Relaxed surfaces of LiSiAl6 (R-3m)

Miller indices refer to the conventional cell with roughly a = 8.2 Å, c = 17.3 Å. A slab's termination, or an adsorbate's site, needn't be the most stable one. Unless it was free, the lattice is the bulk crystal's, which may come from another functional.

A (10-11) slab (24 Al, 4 Li and 4 Si atoms), relaxed in r2SCAN+rVV10 with the first 10 atoms held:
32
Lattice="7.5423 0 0 -3.0042 6.9182 0 0 0 26.6877" pbc="T T F"
Al 3.298 0.136 12.22
Al 5.727 3.839 12.22
Li 1.103 4.224 12.507
Al 5.778 1.157 12.982
Al 3.548 2.62 13.026
Si -1.256 5.771 13.662
Si 7.328 0.141 14.622
Al 2.524 3.292 15.258
Al 0.294 4.755 15.302
Li 4.969 1.688 15.777
Si -0.31 5.264 7.885
Li 4.726 6.141 8.124
Si 2.001 5.326 8.365
Al 5.44 1.122 8.56
Al 3.371 2.921 8.595
Al 5.899 3.773 9.382
Al 3.083 0.154 9.467
Al -0.507 1.875 10.771
Al 2.049 2.096 10.835
Al 3.599 4.273 10.788
Al 2.429 6.563 10.794
Al 0.353 2.083 16.02
Al 2.741 5.773 16.013
Al 2.506 1.652 17.516
Al -0.952 3.897 17.495
Al 4.023 3.986 17.482
Al 0.592 6.188 17.575
Al 0.057 1.871 18.747
Al 2.929 6.209 18.716
Li -1.898 6.253 18.866
Al 2.101 3.656 19.227
Al -0.059 4.706 20.034

A (20-25) slab (60 Al, 10 Li and 10 Si atoms), relaxed in r2SCAN+rVV10 with the first 30 atoms held:
80
Lattice="8.2738 0 0 -4.1369 16.7 0 0 0 26.5034" pbc="T T F"
Si 0 5.233 11.092
Li 4.137 8.891 11.417
Al -1.375 13.492 11.572
Al 1.375 13.492 11.572
Al 0 2.881 11.863
Al 2.214 1.189 11.96
Al 6.06 1.189 11.96
Al -2.214 11.051 12.039
Al 2.214 11.051 12.039
Al 0 9.359 12.137
Al -2.762 15.448 12.427
Al 2.762 15.448 12.427
Li 4.137 3.349 12.582
Si 0 7.007 12.907
Al 0 11.789 13.236
Al 4.137 6.239 13.267
Si 4.137 11.021 13.597
Li 0 14.679 13.922
Al 1.375 2.58 14.076
Al 6.899 2.58 14.076
Al 4.137 8.669 14.367
Al 2.214 0.139 14.543
Al 6.06 0.139 14.543
Al 1.923 6.977 14.465
Al 6.351 6.977 14.465
Al 4.137 15.147 14.641
Al 2.762 4.536 14.932
Al 5.512 4.536 14.932
Li 0 9.137 15.086
Si 4.137 12.795 15.411
Li 0 4.236 7.67
Si 4.137 12.799 7.93
Al 0 0.819 8.04
Si 4.137 1.522 8.174
Al 4.137 15.049 8.728
Al 2.861 7.586 8.809
Al 5.413 7.586 8.809
Al 0 11.591 8.773
Li 0 7.226 9.109
Al -1.668 16.514 9.158
Al 1.668 16.514 9.158
Al 0 14.171 9.345
Al 4.137 3.691 9.424
Al 1.523 2.534 9.474
Al 6.751 2.534 9.474
Al 1.92 5.227 9.514
Al 6.353 5.227 9.514
Al -2.373 12.243 9.481
Al 2.373 12.243 9.481
Al -1.467 9.619 9.848
Al 1.467 9.619 9.848
Si 4.137 1.461 10.564
Al 0 0.355 10.687
Al 4.137 6.055 10.716
Li 4.137 13.072 11.641
Li 0 4.956 14.863
Al 0 0.973 15.817
Al 0 11.973 15.787
Si 0 16.567 15.939
Al 2.67 8.409 16.656
Al 5.604 8.409 16.656
Al 1.764 5.786 17.022
Al 6.51 5.786 17.022
Al -2.216 12.801 16.989
Al 2.216 12.801 16.989
Al -2.614 15.494 17.029
Al 2.614 15.494 17.029
Al 0 14.337 17.08
Al 4.137 3.857 17.158
Al 2.468 1.514 17.345
Al 5.805 1.514 17.345
Li 4.137 10.803 17.394
Al 4.137 6.438 17.73
Al -1.276 10.442 17.695
Al 1.276 10.442 17.695
Al 0 2.979 17.776
Si 0 16.506 18.33
Al 0 0.509 18.464
Si 0 5.229 18.573
Li 4.137 13.792 18.834

A (11-20) slab (36 Al, 6 Li and 6 Si atoms), relaxed in r2SCAN+rVV10 with the first 20 atoms held:
48
Lattice="7.5423 0 0 -1.5339 11.0901 0 0 0 26.4707" pbc="T T F"
Al 2.014 3.709 11.167
Al 3.994 7.381 11.167
Al 6.302 0.637 11.715
Al -0.294 10.453 11.715
Al 4.244 4.908 12.006
Al 1.764 6.182 12.006
Al 0.99 1.836 12.554
Al 5.019 9.254 12.554
Al 5.044 0.007 13.929
Al 6.354 2.331 13.929
Li 3.435 2.811 13.929
Si 5.794 4.742 13.929
Si 0.215 6.348 13.929
Li 2.573 8.279 13.929
Al -0.345 8.759 13.929
Al 0.964 11.083 13.929
Al 0.99 1.836 15.304
Al 5.019 9.254 15.304
Al 4.244 4.908 15.852
Al 1.764 6.182 15.852
Al 4.686 3.776 7.614
Al 3.07 5.783 8.083
Al 6.045 1.74 8.535
Al 2.13 3.247 8.522
Al 4.478 7.887 8.561
Al 1.04 0.915 9.126
Al 4.962 10.296 9.388
Al 0.666 5.376 9.523
Al 5.474 5.538 9.552
Al 1.922 7.749 9.596
Si 1.032 10.096 9.672
Si 4.414 0.44 10.032
Al 4.304 2.956 10.168
Li -0.644 7.596 11.032
Li 6.786 3.847 11.488
Al 6.346 0.627 16.201
Li -0.797 7.301 16.306
Al -0.25 10.419 16.251
Li 6.747 3.753 16.39
Al 1.973 3.733 16.788
Al 3.987 7.381 16.775
Si 4.304 0.779 17.539
Al 1.692 8.059 17.79
Al 4.233 3.18 17.925
Al 5.481 5.441 18.223
Al 0.477 5.737 18.188
Si 1.123 10.4 18.306
Al 2.962 5.575 18.636
